Relaxed structures: Fm-3m KF(100) on Pm-3m LaAlO3(110)

3 cells of KF(100) on 2 of LaAlO3(110), with [011] along [001]; the film is strained by +1.2% and −4.6% in the plane and +0.8% along its normal. The learned potential PET-MAD placed the film on the substrate, for up to three pairs of terminations. DFT then relaxed up to 6 Å on each side of the interface, with the rest of the substrate held and the rest of the film rigid, and the same atoms of each slab alone.

The interface (14 Al, 21 F, 21 K, 14 La and 42 O atoms), relaxed in r2SCAN+rVV10:
112
Lattice="3.7748 0 0 0 10.6769 0 0 0 50.4" pbc="T T F"
O 1.888 4.324 6.882
O 1.888 9.662 6.882
O 0.001 2.528 7.782
La 0.001 5.275 7.846
O 0.001 7.867 7.782
La 0.001 10.613 7.846
Al 1.889 2.824 7.955
Al 1.889 8.163 7.955
O 1.889 1.278 9.09
O 1.889 6.617 9.09
O 1.887 3.895 9.408
O 1.887 9.234 9.408
O 0 0.019 10.566
Al 1.888 0.003 10.565
La 3.773 2.647 10.591
Al 1.888 5.342 10.565
O 0 5.357 10.566
La 3.773 7.986 10.591
O 1.888 1.38 11.859
O 1.888 6.718 11.859
O 1.89 4.064 11.974
O 1.89 9.403 11.974
La 0 0 13.242
O 0 2.669 13.242
Al 1.887 2.669 13.242
La 0 5.338 13.242
O 0 8.008 13.242
Al 1.887 8.008 13.242
O 1.887 1.335 14.576
O 1.887 4.004 14.576
O 1.887 6.673 14.576
O 1.887 9.342 14.576
O 0 0 15.911
Al 1.887 0 15.911
La 0 2.669 15.911
O 0 5.338 15.911
Al 1.887 5.338 15.911
La 0 8.008 15.911
O 1.887 1.335 17.246
O 1.887 4.004 17.246
O 1.887 6.673 17.246
O 1.887 9.342 17.246
La 0 0 18.58
O 0 2.669 18.58
Al 1.887 2.669 18.58
La 0 5.338 18.58
O 0 8.008 18.58
Al 1.887 8.008 18.58
O 1.887 4.075 19.841
O 1.887 9.414 19.853
O 1.887 1.401 20.001
O 1.887 6.732 19.975
La 0 2.623 21.232
Al 1.888 5.344 21.241
La 0 8.013 21.234
O 0.001 0.033 21.261
O 0 5.365 21.26
Al 1.888 10.675 21.303
O 1.887 3.897 22.399
O 1.887 9.205 22.417
O 1.888 6.585 22.749
O 1.888 1.244 22.815
Al 1.888 2.833 23.827
Al 1.888 8.135 23.846
La 0.001 5.275 23.934
O 0 2.6 23.974
O 0.001 7.819 24.036
La 0.001 10.67 24.203
O 1.888 4.29 24.967
O 1.888 9.537 24.99
F 0.003 0.846 26.499
K 1.893 2.86 27.236
K 1.892 9.766 27.524
K 1.893 6.286 27.558
F 0.005 4.533 27.689
F 0.005 8.046 27.765
F 1.895 2.643 30.099
K 0.008 4.48 30.21
F 1.895 9.891 30.221
K 0.008 0.94 30.251
F 1.895 6.259 30.269
K 0.007 8.035 30.271
F 0.008 0.931 32.884
K 1.896 2.711 32.884
F 0.008 4.49 32.884
K 1.896 6.27 32.884
F 0.008 8.049 32.884
K 1.896 9.829 32.884
K 0.008 0.931 35.543
F 1.896 2.711 35.543
K 0.008 4.49 35.543
F 1.896 6.27 35.543
K 0.008 8.049 35.543
F 1.896 9.829 35.543
F 0.008 0.931 38.202
K 1.896 2.711 38.202
F 0.008 4.49 38.202
K 1.896 6.27 38.202
F 0.008 8.049 38.202
K 1.896 9.829 38.202
K 0.018 0.939 40.862
F 1.901 2.718 40.873
K 0.018 4.498 40.862
F 1.901 6.277 40.873
K 0.018 8.057 40.862
F 1.901 9.836 40.873
F 0.009 0.931 43.501
K 1.896 2.711 43.525
F 0.009 4.49 43.501
K 1.896 6.27 43.525
F 0.009 8.049 43.501
K 1.896 9.829 43.525

The strained slab of Fm-3m KF(100) alone (21 F and 21 K atoms), relaxed in r2SCAN+rVV10:
42
Lattice="3.7748 0 0 0 10.6769 0 0 0 30.24" pbc="T T F"
K 1.9 2.734 7.139
K 1.9 6.293 7.139
K 1.9 9.852 7.139
F 0.012 0.955 7.157
F 0.012 4.514 7.157
F 0.012 8.072 7.157
K 0.012 0.955 9.803
F 1.899 2.735 9.796
K 0.012 4.514 9.803
F 1.899 6.294 9.796
K 0.012 8.072 9.803
F 1.899 9.853 9.796
F 0.012 0.954 12.461
K 1.9 2.734 12.461
F 0.012 4.513 12.461
K 1.9 6.293 12.461
F 0.012 8.072 12.461
K 1.9 9.852 12.461
K 0.012 0.954 15.119
F 1.9 2.734 15.119
K 0.012 4.513 15.119
F 1.9 6.293 15.119
K 0.012 8.072 15.119
F 1.9 9.852 15.119
F 0.012 0.954 17.778
K 1.9 2.734 17.778
F 0.012 4.513 17.778
K 1.9 6.293 17.778
F 0.012 8.072 17.778
K 1.9 9.852 17.778
K 0.021 0.962 20.439
F 1.905 2.741 20.449
K 0.021 4.521 20.439
F 1.905 6.3 20.449
K 0.021 8.08 20.439
F 1.905 9.858 20.449
F 0.013 0.954 23.077
K 1.901 2.734 23.101
F 0.013 4.513 23.077
K 1.901 6.293 23.101
F 0.013 8.071 23.077
K 1.901 9.851 23.101
